Relaxed surfaces of FeInB2O6 (R-3)

Miller indices refer to the conventional cell with roughly a = 4.8 Å, c = 15.2 Å. A slab's termination, or an adsorbate's site, needn't be the most stable one. Unless it was free, the lattice is the bulk crystal's, which may come from another functional.

A (10-14) slab (8 B, 4 Fe, 4 In and 24 O atoms), relaxed in r2SCAN:
40
Lattice="4.7376 0 0 -0.0005 7.4148 0 0 0 24.3703" pbc="T T F"
O 3.054 1.89 7.184
O 1.505 5.632 7.338
B 2.422 2.838 7.897
O 1.02 2.912 7.922
O 3.698 6.446 7.913
B 2.314 6.483 8.004
In 4.675 1.006 8.107
Fe 0.083 4.716 8.149
O 3.134 3.741 8.71
O 1.724 0.029 8.855
O 0.628 4.991 10.002
O 3.97 1.272 10.116
Fe 2.333 0.295 10.772
O 1.367 2.08 10.777
In 2.404 3.988 10.756
B 4.722 5.921 10.798
O 3.349 5.954 10.801
B 4.733 2.124 10.881
O 0.723 6.774 11.573
O 4.121 3.052 11.683
O 2.978 0.616 12.687
O 1.638 4.31 12.797
B 2.367 1.545 13.489
O 0.995 1.589 13.593
Fe 0.029 3.374 13.599
O 3.75 5.129 13.569
B 2.377 5.162 13.572
In 4.696 7.095 13.614
O 3.13 2.397 14.254
O 1.734 6.093 14.368
O 0.638 3.64 15.515
O 3.965 7.343 15.66
Fe 2.278 6.368 16.222
In 2.425 2.663 16.263
O 1.342 0.757 16.448
B 0.048 4.6 16.366
B 4.678 0.831 16.473
O 3.401 4.638 16.458
O 0.857 5.452 17.032
O 4.045 1.779 17.186

A (10-14) slab with OH added as an adsorbate (16 B, 8 Fe, 1 H, 8 In and 49 O atoms, net moment 1 μB), relaxed in r2SCAN with the first 40 atoms held:
82
Lattice="4.7371 7.4148 0 -4.738 7.4148 0 0 0 24.3703" pbc="T T F"
O -1.684 9.305 5.934
O 3.054 9.305 5.934
O -3.233 5.632 6.088
O 1.505 5.632 6.088
B -2.316 10.253 6.647
B 2.421 10.253 6.647
O 1.02 2.912 6.672
O -1.039 6.446 6.663
O 3.698 6.446 6.663
O 1.02 10.327 6.672
B -2.424 6.483 6.754
B 2.314 6.483 6.754
In -0.063 1.006 6.857
Fe 0.083 4.716 6.899
In -0.063 8.421 6.857
Fe 0.083 12.13 6.899
O -1.604 3.741 7.46
O -1.604 11.156 7.46
O -3.014 7.444 7.605
O 1.723 7.444 7.605
O 0.628 4.991 8.752
O 0.627 12.406 8.752
O -0.768 1.272 8.866
O -0.768 8.687 8.866
In -2.334 3.988 9.506
In 2.404 3.988 9.506
B -0.015 5.921 9.548
Fe -2.405 7.71 9.522
Fe 2.333 7.71 9.522
O -3.371 9.495 9.527
O 1.366 9.495 9.527
B -0.016 13.336 9.548
B -0.005 2.124 9.631
O -1.389 5.954 9.551
O 3.349 5.954 9.551
B -0.005 9.539 9.631
O -4.014 6.774 10.323
O 0.723 6.774 10.323
O -0.616 3.052 10.433
O -0.617 10.467 10.433
O 2.98 8.048 11.443
O 1.648 4.323 11.526
O -1.763 8.037 11.457
O 1.622 11.712 11.552
B -2.374 5.149 12.321
O -1.005 5.135 12.306
B 2.386 5.169 12.305
B -2.378 8.954 12.279
B 2.363 8.965 12.256
O -0.979 12.543 12.311
In -0.03 14.505 12.334
O 0.986 1.572 12.356
Fe 0.044 3.394 12.368
In -0.048 7.082 12.353
O 0.989 9.005 12.357
Fe -0.006 10.77 12.355
O 3.124 9.806 13.039
O -3.013 6.063 13.147
O 1.753 6.124 13.08
O -1.623 9.8 13.06
O 0.697 3.716 14.142
O 0.599 11.085 14.288
O -0.782 7.323 14.409
O 3.927 7.275 14.397
Fe 2.309 6.405 14.929
Fe -2.387 6.284 14.984
In 2.413 10.122 15.019
O 1.368 8.145 15.144
In -2.374 10.074 15.128
B 0.039 12.083 15.109
B -0.088 0.736 15.247
O -3.443 8.108 15.206
B -0.053 8.223 15.192
O -1.364 12.177 15.169
B 0.222 4.375 15.361
O -1.238 4.571 15.371
O 0.93 5.673 15.605
O 0.874 12.872 15.809
O -0.649 9.192 15.901
O -0.798 1.62 15.986
O 0.811 3.534 16.47
H 0.199 2.761 16.593

A (10-14) slab with OH added as an adsorbate (16 B, 8 Fe, 1 H, 8 In and 49 O atoms, net moment 1 μB), relaxed in r2SCAN with the first 40 atoms held:
82
Lattice="4.7371 7.4148 0 -4.738 7.4148 0 0 0 24.3703" pbc="T T F"
O -1.684 9.305 5.934
O 3.054 9.305 5.934
O -3.233 5.632 6.088
O 1.505 5.632 6.088
B -2.316 10.253 6.647
B 2.421 10.253 6.647
O 1.02 2.912 6.672
O -1.039 6.446 6.663
O 3.698 6.446 6.663
O 1.02 10.327 6.672
B -2.424 6.483 6.754
B 2.314 6.483 6.754
In -0.063 1.006 6.857
Fe 0.083 4.716 6.899
In -0.063 8.421 6.857
Fe 0.083 12.13 6.899
O -1.604 3.741 7.46
O -1.604 11.156 7.46
O -3.014 7.444 7.605
O 1.723 7.444 7.605
O 0.628 4.991 8.752
O 0.627 12.406 8.752
O -0.768 1.272 8.866
O -0.768 8.687 8.866
In -2.334 3.988 9.506
In 2.404 3.988 9.506
B -0.015 5.921 9.548
Fe -2.405 7.71 9.522
Fe 2.333 7.71 9.522
O -3.371 9.495 9.527
O 1.366 9.495 9.527
B -0.016 13.336 9.548
B -0.005 2.124 9.631
O -1.389 5.954 9.551
O 3.349 5.954 9.551
B -0.005 9.539 9.631
O -4.014 6.774 10.323
O 0.723 6.774 10.323
O -0.616 3.052 10.433
O -0.617 10.467 10.433
O -1.755 8.01 11.433
O 2.97 8.017 11.433
O 1.636 11.724 11.535
O 1.632 4.35 11.582
B -2.371 8.94 12.226
B 2.361 8.955 12.227
O 0.993 1.577 12.336
Fe 0.025 3.372 12.333
O -0.994 5.132 12.318
B -2.367 5.161 12.314
O 0.99 8.998 12.317
Fe 0.02 10.78 12.337
O -0.983 12.544 12.33
B 2.383 5.167 12.393
In -0.016 7.081 12.389
In -0.054 14.502 12.352
O -1.615 9.8 12.987
O 3.125 9.81 12.985
O -3.023 6.08 13.114
O 1.757 6.077 13.238
O 0.619 3.647 14.243
O 0.659 11.038 14.23
O -0.83 7.345 14.396
O 3.899 7.336 14.391
Fe -2.495 6.341 14.961
In -2.362 10.033 14.985
In 2.404 10.061 14.994
B 0.027 4.622 15.053
Fe 2.315 6.391 15.114
O 1.278 8.223 15.121
O -1.361 11.948 15.116
B 0.015 11.958 15.073
B -0.104 0.821 15.208
O -1.352 4.65 15.192
O -3.446 8.122 15.171
B -0.109 8.258 15.199
O 0.818 5.512 15.709
O 0.775 12.841 15.774
O -0.682 1.818 15.885
O -0.756 9.175 15.942
O 2.946 6.624 16.733
H 3.813 6.177 16.788

A (10-14) slab with OH added as an adsorbate (16 B, 8 Fe, 1 H, 8 In and 49 O atoms, net moment 1 μB), relaxed in r2SCAN with the first 40 atoms held:
82
Lattice="4.7371 7.4148 0 -4.738 7.4148 0 0 0 24.3703" pbc="T T F"
O -1.684 9.305 5.934
O 3.054 9.305 5.934
O -3.233 5.632 6.088
O 1.505 5.632 6.088
B -2.316 10.253 6.647
B 2.421 10.253 6.647
O 1.02 2.912 6.672
O -1.039 6.446 6.663
O 3.698 6.446 6.663
O 1.02 10.327 6.672
B -2.424 6.483 6.754
B 2.314 6.483 6.754
In -0.063 1.006 6.857
Fe 0.083 4.716 6.899
In -0.063 8.421 6.857
Fe 0.083 12.13 6.899
O -1.604 3.741 7.46
O -1.604 11.156 7.46
O -3.014 7.444 7.605
O 1.723 7.444 7.605
O 0.628 4.991 8.752
O 0.627 12.406 8.752
O -0.768 1.272 8.866
O -0.768 8.687 8.866
In -2.334 3.988 9.506
In 2.404 3.988 9.506
B -0.015 5.921 9.548
Fe -2.405 7.71 9.522
Fe 2.333 7.71 9.522
O -3.371 9.495 9.527
O 1.366 9.495 9.527
B -0.016 13.336 9.548
B -0.005 2.124 9.631
O -1.389 5.954 9.551
O 3.349 5.954 9.551
B -0.005 9.539 9.631
O -4.014 6.774 10.323
O 0.723 6.774 10.323
O -0.616 3.052 10.433
O -0.617 10.467 10.433
O 2.973 8.042 11.44
O 1.645 4.301 11.532
O -1.763 8.059 11.466
O 1.622 11.711 11.549
B 2.358 8.966 12.248
B -2.373 5.148 12.316
O -1 5.125 12.307
B 2.385 5.154 12.302
In -0.049 7.085 12.341
B -2.376 8.968 12.304
O -0.98 12.538 12.295
In -0.034 14.505 12.331
O 0.982 1.581 12.36
Fe 0.04 3.37 12.355
O 0.985 9.003 12.355
Fe -0.015 10.764 12.368
O 3.121 9.813 13.016
O -3.012 6.079 13.123
O 1.748 6.1 13.079
O -1.633 9.807 13.103
O 0.652 3.689 14.202
O 0.644 11.092 14.28
O -0.746 7.299 14.39
O 3.941 7.281 14.398
Fe 2.349 6.374 14.923
Fe -2.437 6.374 14.964
In 2.437 10.127 15.017
B 0.106 4.609 15.069
O 1.437 8.059 15.117
B 0.076 12.091 15.096
O -1.319 12.196 15.124
B -0.079 0.798 15.216
O -3.43 8.113 15.154
B 0.017 8.17 15.174
O -1.261 4.667 15.273
In -2.331 10.049 15.252
O 0.944 5.572 15.643
O 0.897 12.874 15.815
O -0.738 1.733 15.9
O -0.516 9.159 15.879
O 1.517 3.225 16.969
H 2.06 3.864 17.441

A (10-14) slab with OH added as an adsorbate (16 B, 8 Fe, 1 H, 8 In and 49 O atoms, net moment 1 μB), relaxed in r2SCAN with the first 40 atoms held:
82
Lattice="4.7371 7.4148 0 -4.738 7.4148 0 0 0 24.3703" pbc="T T F"
O -1.684 9.305 5.934
O 3.054 9.305 5.934
O -3.233 5.632 6.088
O 1.505 5.632 6.088
B -2.316 10.253 6.647
B 2.421 10.253 6.647
O 1.02 2.912 6.672
O -1.039 6.446 6.663
O 3.698 6.446 6.663
O 1.02 10.327 6.672
B -2.424 6.483 6.754
B 2.314 6.483 6.754
In -0.063 1.006 6.857
Fe 0.083 4.716 6.899
In -0.063 8.421 6.857
Fe 0.083 12.13 6.899
O -1.604 3.741 7.46
O -1.604 11.156 7.46
O -3.014 7.444 7.605
O 1.723 7.444 7.605
O 0.628 4.991 8.752
O 0.627 12.406 8.752
O -0.768 1.272 8.866
O -0.768 8.687 8.866
In -2.334 3.988 9.506
In 2.404 3.988 9.506
B -0.015 5.921 9.548
Fe -2.405 7.71 9.522
Fe 2.333 7.71 9.522
O -3.371 9.495 9.527
O 1.366 9.495 9.527
B -0.016 13.336 9.548
B -0.005 2.124 9.631
O -1.389 5.954 9.551
O 3.349 5.954 9.551
B -0.005 9.539 9.631
O -4.014 6.774 10.323
O 0.723 6.774 10.323
O -0.616 3.052 10.433
O -0.617 10.467 10.433
O -1.76 8.016 11.436
O 2.982 8.034 11.426
O 1.631 11.736 11.543
O 1.636 4.326 11.563
B -2.371 8.937 12.241
B 2.369 8.964 12.226
Fe 0.031 3.38 12.337
O -0.996 5.132 12.328
B -2.372 5.167 12.331
O 0.998 8.994 12.329
Fe 0.014 10.774 12.335
O -0.981 12.536 12.315
O 0.995 1.573 12.371
B 2.383 5.164 12.358
In -0.018 7.081 12.381
In -0.046 14.503 12.35
O -1.618 9.785 13.017
O 3.128 9.836 12.973
O -3.022 6.081 13.146
O 1.756 6.085 13.174
O 0.697 3.691 14.248
O 0.626 10.979 14.225
O 3.845 7.351 14.333
O -0.792 7.346 14.4
Fe -2.491 6.346 15.019
In -2.427 9.911 15.006
In 2.443 10.128 14.981
B 0.134 4.662 15.08
Fe 2.432 6.387 15.06
B 0.042 11.93 15.088
O -1.344 12.02 15.129
O -1.227 4.715 15.24
B -0.064 8.229 15.213
O 1.341 8.161 15.21
O -3.514 7.998 15.397
B -0.261 0.616 15.577
O 0.981 5.541 15.739
O 0.916 12.681 15.784
O -0.669 1.923 15.873
O -0.72 9.176 15.924
O 3.788 7.065 16.557
H 3.414 7.584 17.277

A (10-14) slab (16 B, 8 Fe, 8 In and 48 O atoms), relaxed in r2SCAN with the first 40 atoms held:
80
Lattice="4.7371 7.4148 0 -4.738 7.4148 0 0 0 24.3703" pbc="T T F"
O -1.684 9.305 5.934
O 3.054 9.305 5.934
O -3.233 5.632 6.088
O 1.505 5.632 6.088
B -2.316 10.253 6.647
B 2.421 10.253 6.647
O 1.02 2.912 6.672
O -1.039 6.446 6.663
O 3.698 6.446 6.663
O 1.02 10.327 6.672
B -2.424 6.483 6.754
B 2.314 6.483 6.754
In -0.063 1.006 6.857
Fe 0.083 4.716 6.899
In -0.063 8.421 6.857
Fe 0.083 12.13 6.899
O -1.604 3.741 7.46
O -1.604 11.156 7.46
O -3.014 7.444 7.605
O 1.723 7.444 7.605
O 0.628 4.991 8.752
O 0.627 12.406 8.752
O -0.768 1.272 8.866
O -0.768 8.687 8.866
In -2.334 3.988 9.506
In 2.404 3.988 9.506
B -0.015 5.921 9.548
Fe -2.405 7.71 9.522
Fe 2.333 7.71 9.522
O -3.371 9.495 9.527
O 1.366 9.495 9.527
B -0.016 13.336 9.548
B -0.005 2.124 9.631
O -1.389 5.954 9.551
O 3.349 5.954 9.551
B -0.005 9.539 9.631
O -4.014 6.774 10.323
O 0.723 6.774 10.323
O -0.616 3.052 10.433
O -0.617 10.467 10.433
O -1.758 8.031 11.436
O 2.979 8.032 11.436
O 1.64 4.31 11.547
O 1.639 11.725 11.547
B -2.37 8.96 12.239
B 2.368 8.96 12.239
O 0.997 1.588 12.342
Fe 0.03 3.374 12.348
O -0.986 5.129 12.319
B -2.359 5.163 12.322
B 2.379 5.162 12.322
O 0.997 9.004 12.342
Fe 0.03 10.789 12.349
O -0.986 12.544 12.318
In -0.041 7.096 12.365
In -0.041 14.51 12.365
O -1.607 9.811 13.004
O 3.131 9.811 13.004
O -3.002 6.093 13.118
O 1.735 6.093 13.118
O 0.64 3.64 14.265
O 0.64 11.055 14.264
O -0.77 7.343 14.41
O 3.967 7.342 14.41
Fe -2.457 6.367 14.971
Fe 2.28 6.368 14.971
In -2.312 10.077 15.013
In 2.427 10.077 15.013
B 0.05 4.601 15.115
B 0.049 12.015 15.116
B -0.058 0.831 15.224
O -1.335 4.638 15.206
O -3.394 8.171 15.198
B -0.058 8.247 15.223
O 1.343 8.173 15.199
O -1.335 12.052 15.207
O 0.858 5.453 15.782
O 0.858 12.866 15.782
O -0.691 1.778 15.937
O -0.691 9.195 15.936

A (10-14) slab (16 B, 8 Fe, 8 In and 48 O atoms), relaxed in HSE06+D4 with the first 40 atoms held:
80
Lattice="4.7371 7.4148 0 -4.738 7.4148 0 0 0 24.3703" pbc="T T F"
O -1.684 9.305 5.934
O 3.054 9.305 5.934
O -3.233 5.632 6.088
O 1.505 5.632 6.088
B -2.316 10.253 6.647
B 2.421 10.253 6.647
O 1.02 2.912 6.672
O -1.039 6.446 6.663
O 3.698 6.446 6.663
O 1.02 10.327 6.672
B -2.424 6.483 6.754
B 2.314 6.483 6.754
In -0.063 1.006 6.857
Fe 0.083 4.716 6.899
In -0.063 8.421 6.857
Fe 0.083 12.13 6.899
O -1.604 3.741 7.46
O -1.604 11.156 7.46
O -3.014 7.444 7.605
O 1.723 7.444 7.605
O 0.628 4.991 8.752
O 0.627 12.406 8.752
O -0.768 1.272 8.866
O -0.768 8.687 8.866
In -2.334 3.988 9.506
In 2.404 3.988 9.506
B -0.015 5.921 9.548
Fe -2.405 7.71 9.522
Fe 2.333 7.71 9.522
O -3.371 9.495 9.527
O 1.366 9.495 9.527
B -0.016 13.336 9.548
B -0.005 2.124 9.631
O -1.389 5.954 9.551
O 3.349 5.954 9.551
B -0.005 9.539 9.631
O -4.014 6.774 10.323
O 0.723 6.774 10.323
O -0.616 3.052 10.433
O -0.617 10.467 10.433
O -1.761 8.031 11.418
O 2.976 8.031 11.418
O 1.639 4.305 11.53
O 1.639 11.719 11.53
B -2.376 8.96 12.21
B 2.361 8.96 12.21
O 0.995 1.588 12.316
Fe 0.027 3.374 12.324
O -0.992 5.128 12.296
B -2.361 5.161 12.297
B 2.376 5.161 12.297
In -0.045 7.095 12.338
O 0.994 9.003 12.316
Fe 0.026 10.789 12.324
O -0.992 12.543 12.296
In -0.046 14.509 12.338
O -1.613 9.812 12.968
O 3.125 9.812 12.968
O -3.007 6.094 13.08
O 1.731 6.094 13.08
O 0.64 3.641 14.232
O 0.64 11.056 14.232
O -0.778 7.34 14.364
O 3.96 7.34 14.364
Fe -2.463 6.363 14.922
Fe 2.275 6.363 14.922
In -2.316 10.073 14.96
In 2.422 10.073 14.96
B 0.046 4.606 15.072
O -3.405 8.171 15.148
O 1.332 8.171 15.148
B 0.046 12.021 15.072
B -0.065 0.828 15.173
O -1.338 4.638 15.159
B -0.065 8.242 15.173
O -1.338 12.053 15.159
O 0.85 5.461 15.731
O 0.85 12.876 15.731
O -0.708 1.769 15.88
O -0.708 9.183 15.88

A (10-14) slab with OH added as an adsorbate (16 B, 8 Fe, 1 H, 8 In and 49 O atoms, net moment 1 μB), relaxed in HSE06+D4 with the first 40 atoms held:
82
Lattice="4.7371 7.4148 0 -4.738 7.4148 0 0 0 24.3703" pbc="T T F"
O -1.684 9.305 5.934
O 3.054 9.305 5.934
O -3.233 5.632 6.088
O 1.505 5.632 6.088
B -2.316 10.253 6.647
B 2.421 10.253 6.647
O 1.02 2.912 6.672
O -1.039 6.446 6.663
O 3.698 6.446 6.663
O 1.02 10.327 6.672
B -2.424 6.483 6.754
B 2.314 6.483 6.754
In -0.063 1.006 6.857
Fe 0.083 4.716 6.899
In -0.063 8.421 6.857
Fe 0.083 12.13 6.899
O -1.604 3.741 7.46
O -1.604 11.156 7.46
O -3.014 7.444 7.605
O 1.723 7.444 7.605
O 0.628 4.991 8.752
O 0.627 12.406 8.752
O -0.768 1.272 8.866
O -0.768 8.687 8.866
In -2.334 3.988 9.506
In 2.404 3.988 9.506
B -0.015 5.921 9.548
Fe -2.405 7.71 9.522
Fe 2.333 7.71 9.522
O -3.371 9.495 9.527
O 1.366 9.495 9.527
B -0.016 13.336 9.548
B -0.005 2.124 9.631
O -1.389 5.954 9.551
O 3.349 5.954 9.551
B -0.005 9.539 9.631
O -4.014 6.774 10.323
O 0.723 6.774 10.323
O -0.616 3.052 10.433
O -0.617 10.467 10.433
O -1.763 8.036 11.438
O 2.977 8.045 11.426
O 1.649 4.319 11.506
O 1.622 11.705 11.534
B 2.358 8.964 12.23
O 0.987 1.569 12.327
Fe 0.042 3.393 12.338
B -2.375 5.146 12.294
O -1.01 5.133 12.282
B 2.385 5.164 12.281
In -0.053 7.081 12.329
B -2.381 8.955 12.251
O 0.989 9.002 12.332
Fe -0.007 10.769 12.335
O -0.984 12.541 12.289
In -0.033 14.504 12.311
O 1.748 6.119 13.047
O -1.628 9.799 13.027
O 3.12 9.806 13.004
O -3.016 6.061 13.108
O 0.703 3.713 14.099
O 0.602 11.083 14.257
O -0.785 7.312 14.367
O 3.913 7.268 14.355
Fe -2.392 6.277 14.933
Fe 2.301 6.39 14.877
In 2.412 10.116 14.968
O 1.359 8.133 15.101
B -0.058 8.214 15.146
In -2.381 10.059 15.079
B 0.034 12.084 15.067
O -1.366 12.172 15.123
B -0.096 0.729 15.196
O -3.456 8.099 15.152
B 0.219 4.365 15.304
O -1.236 4.567 15.313
O 0.939 5.669 15.564
O -0.664 9.178 15.846
O 0.867 12.877 15.76
O -0.805 1.618 15.925
O 0.803 3.528 16.41
H 0.191 2.76 16.53

A (10-14) slab with H added as an adsorbate (16 B, 8 Fe, 1 H, 8 In and 48 O atoms, net moment 0.4 μB), relaxed in r2SCAN with the first 40 atoms held:
81
Lattice="4.7369 7.4147 0 -4.7377 7.4147 0 0 0 24.3707" pbc="T T F"
O 0.687 6.273 5.934
O 0.686 13.688 5.934
O -0.862 2.6 6.088
O -0.863 10.015 6.088
B 0.054 7.221 6.647
B 0.054 14.636 6.647
O 1.331 3.414 6.663
O -1.348 7.295 6.672
O 3.39 7.295 6.672
O 1.331 10.829 6.663
B -0.053 3.451 6.754
B -0.054 10.866 6.754
In -2.43 5.389 6.858
In 2.307 5.389 6.858
Fe -2.284 9.098 6.899
Fe 2.453 9.098 6.899
O -3.971 8.124 7.461
O 0.766 8.124 7.461
O -0.644 4.412 7.605
O -0.644 11.826 7.605
O -1.74 9.374 8.752
O 2.997 9.374 8.752
O -3.136 5.655 8.866
O 1.601 5.655 8.866
In 0.036 0.957 9.506
Fe -0.035 4.678 9.522
O -1.002 6.463 9.528
O 3.736 6.463 9.528
In 0.035 8.371 9.506
B -2.384 10.304 9.548
B 2.354 10.304 9.548
Fe -0.036 12.093 9.522
O 0.981 2.922 9.551
B -2.373 6.507 9.631
B 2.364 6.507 9.631
O 0.98 10.337 9.551
O -1.645 3.742 10.323
O -1.645 11.157 10.323
O -2.985 7.435 10.434
O 1.753 7.435 10.434
O 0.618 4.988 11.45
O 0.606 12.419 11.439
O -0.725 1.275 11.553
O -0.721 8.694 11.553
B 0.006 5.918 12.25
B 0.009 2.13 12.329
In -2.403 4.068 12.339
Fe -2.337 7.758 12.325
Fe 2.397 7.763 12.344
O -3.357 9.513 12.338
O 1.379 9.521 12.35
B 0.001 9.554 12.339
B -0.001 13.337 12.256
In 2.34 4.048 12.375
O -1.362 5.972 12.353
O 3.367 5.957 12.39
O -3.973 6.774 13.021
O 0.777 6.759 13.023
O -0.642 3.059 13.122
O -0.651 10.464 13.143
O -1.69 8.045 14.315
O 2.994 8.011 14.321
O 1.661 11.774 14.379
O 1.623 4.242 14.478
Fe -0.128 3.359 14.968
In 0.11 7.04 15.015
Fe 0.054 10.777 14.976
In 0.015 14.409 15.006
O -1.003 5.185 15.236
B -2.401 5.257 15.22
B -2.38 8.86 15.166
B 2.425 8.979 15.167
B 2.323 5.166 15.271
O -3.729 8.963 15.263
O 1.033 9.018 15.28
O -1.017 12.483 15.289
O -1.519 2.435 15.826
O -3.071 6.172 15.946
O 1.696 6.124 15.978
O -1.554 9.655 16.008
H -2.065 10.127 16.674

A (10-14) slab with H added as an adsorbate (16 B, 8 Fe, 1 H, 8 In and 48 O atoms, net moment 0.3 μB), relaxed in r2SCAN with the first 40 atoms held:
81
Lattice="4.7369 7.4147 0 -4.7377 7.4147 0 0 0 24.3707" pbc="T T F"
O 0.687 6.273 5.934
O 0.686 13.688 5.934
O -0.862 2.6 6.088
O -0.863 10.015 6.088
B 0.054 7.221 6.647
B 0.054 14.636 6.647
O 1.331 3.414 6.663
O -1.348 7.295 6.672
O 3.39 7.295 6.672
O 1.331 10.829 6.663
B -0.053 3.451 6.754
B -0.054 10.866 6.754
In -2.43 5.389 6.858
In 2.307 5.389 6.858
Fe -2.284 9.098 6.899
Fe 2.453 9.098 6.899
O -3.971 8.124 7.461
O 0.766 8.124 7.461
O -0.644 4.412 7.605
O -0.644 11.826 7.605
O -1.74 9.374 8.752
O 2.997 9.374 8.752
O -3.136 5.655 8.866
O 1.601 5.655 8.866
In 0.036 0.957 9.506
Fe -0.035 4.678 9.522
O -1.002 6.463 9.528
O 3.736 6.463 9.528
In 0.035 8.371 9.506
B -2.384 10.304 9.548
B 2.354 10.304 9.548
Fe -0.036 12.093 9.522
O 0.981 2.922 9.551
B -2.373 6.507 9.631
B 2.364 6.507 9.631
O 0.98 10.337 9.551
O -1.645 3.742 10.323
O -1.645 11.157 10.323
O -2.985 7.435 10.434
O 1.753 7.435 10.434
O 0.61 5.001 11.44
O 0.625 12.413 11.446
O -0.721 1.29 11.553
O -0.713 8.686 11.552
B 0.012 13.339 12.25
B 0.014 2.136 12.337
In 2.323 4.075 12.346
B 0.003 5.918 12.256
Fe -2.329 7.763 12.329
Fe 2.407 7.755 12.334
O -3.351 9.523 12.344
B 0.001 9.552 12.336
In -2.401 4.045 12.371
O -1.364 5.95 12.391
O 3.38 5.971 12.353
O 1.374 9.507 12.394
O -3.952 6.767 13.02
O 0.774 6.757 13.034
O -0.665 10.496 13.089
O -0.629 3.052 13.153
O -1.671 8.015 14.315
O 3.071 8.031 14.295
O 1.633 4.339 14.445
O 1.572 11.667 14.444
Fe -0.222 10.995 14.923
Fe -0.015 3.305 14.999
In -0.035 6.892 14.992
In 0.155 14.521 15.015
O -1.054 5.035 15.238
B 2.592 8.904 15.236
B -2.21 8.992 15.171
B -2.446 5.137 15.259
B 2.271 5.289 15.266
O -3.596 9.037 15.274
O -1.073 12.73 15.257
O 1.172 8.846 15.476
O -1.378 9.828 15.837
O -1.401 2.343 15.932
O -3.05 6.107 15.969
O 1.571 6.156 16.017
H 0.966 9.196 16.351

A (10-14) slab with H added as an adsorbate (16 B, 8 Fe, 1 H, 8 In and 48 O atoms, net moment 1 μB), relaxed in HSE06+D4 with the first 40 atoms held:
81
Lattice="4.7369 7.4147 0 -4.7377 7.4147 0 0 0 24.3707" pbc="T T F"
O 0.687 6.273 5.934
O 0.686 13.688 5.934
O -0.862 2.6 6.088
O -0.863 10.015 6.088
B 0.054 7.221 6.647
B 0.054 14.636 6.647
O 1.331 3.414 6.663
O -1.348 7.295 6.672
O 3.39 7.295 6.672
O 1.331 10.829 6.663
B -0.053 3.451 6.754
B -0.054 10.866 6.754
In -2.43 5.389 6.858
In 2.307 5.389 6.858
Fe -2.284 9.098 6.899
Fe 2.453 9.098 6.899
O -3.971 8.124 7.461
O 0.766 8.124 7.461
O -0.644 4.412 7.605
O -0.644 11.826 7.605
O -1.74 9.374 8.752
O 2.997 9.374 8.752
O -3.136 5.655 8.866
O 1.601 5.655 8.866
In 0.036 0.957 9.506
Fe -0.035 4.678 9.522
O -1.002 6.463 9.528
O 3.736 6.463 9.528
In 0.035 8.371 9.506
B -2.384 10.304 9.548
B 2.354 10.304 9.548
Fe -0.036 12.093 9.522
O 0.981 2.922 9.551
B -2.373 6.507 9.631
B 2.364 6.507 9.631
O 0.98 10.337 9.551
O -1.645 3.742 10.323
O -1.645 11.157 10.323
O -2.985 7.435 10.434
O 1.753 7.435 10.434
O 0.624 4.989 11.433
O 0.604 12.433 11.403
O -0.732 1.271 11.53
O -0.723 8.677 11.532
B 0.007 5.924 12.217
B -0.005 13.353 12.21
B 0.01 2.124 12.295
In -2.424 4.068 12.318
O -1.359 5.984 12.308
O 3.367 5.975 12.343
Fe -2.331 7.762 12.302
Fe 2.389 7.768 12.326
O -3.362 9.504 12.301
O 1.371 9.507 12.319
B -0.01 9.559 12.312
In 2.353 4.047 12.364
O -3.975 6.793 12.963
O 0.775 6.763 12.989
O -0.638 3.062 13.073
O -0.656 10.477 13.076
O -1.704 8.055 14.242
O 3.003 8.013 14.256
O 1.68 11.808 14.298
O 1.617 4.234 14.447
Fe -0.136 3.36 14.898
In 0.014 14.383 14.944
In 0.102 7.05 14.974
Fe 0.051 10.771 14.998
B -2.388 5.263 15.14
B -2.402 8.847 15.113
B 2.42 8.967 15.111
O 0.986 1.551 15.174
O -0.988 5.178 15.175
B 2.309 5.181 15.23
O -1.043 12.53 15.227
O 1.045 8.974 15.252
O -1.52 2.441 15.744
O 1.658 6.115 15.937
O -3.047 6.189 15.864
O -1.589 9.572 16.003
H -2.098 9.997 16.695
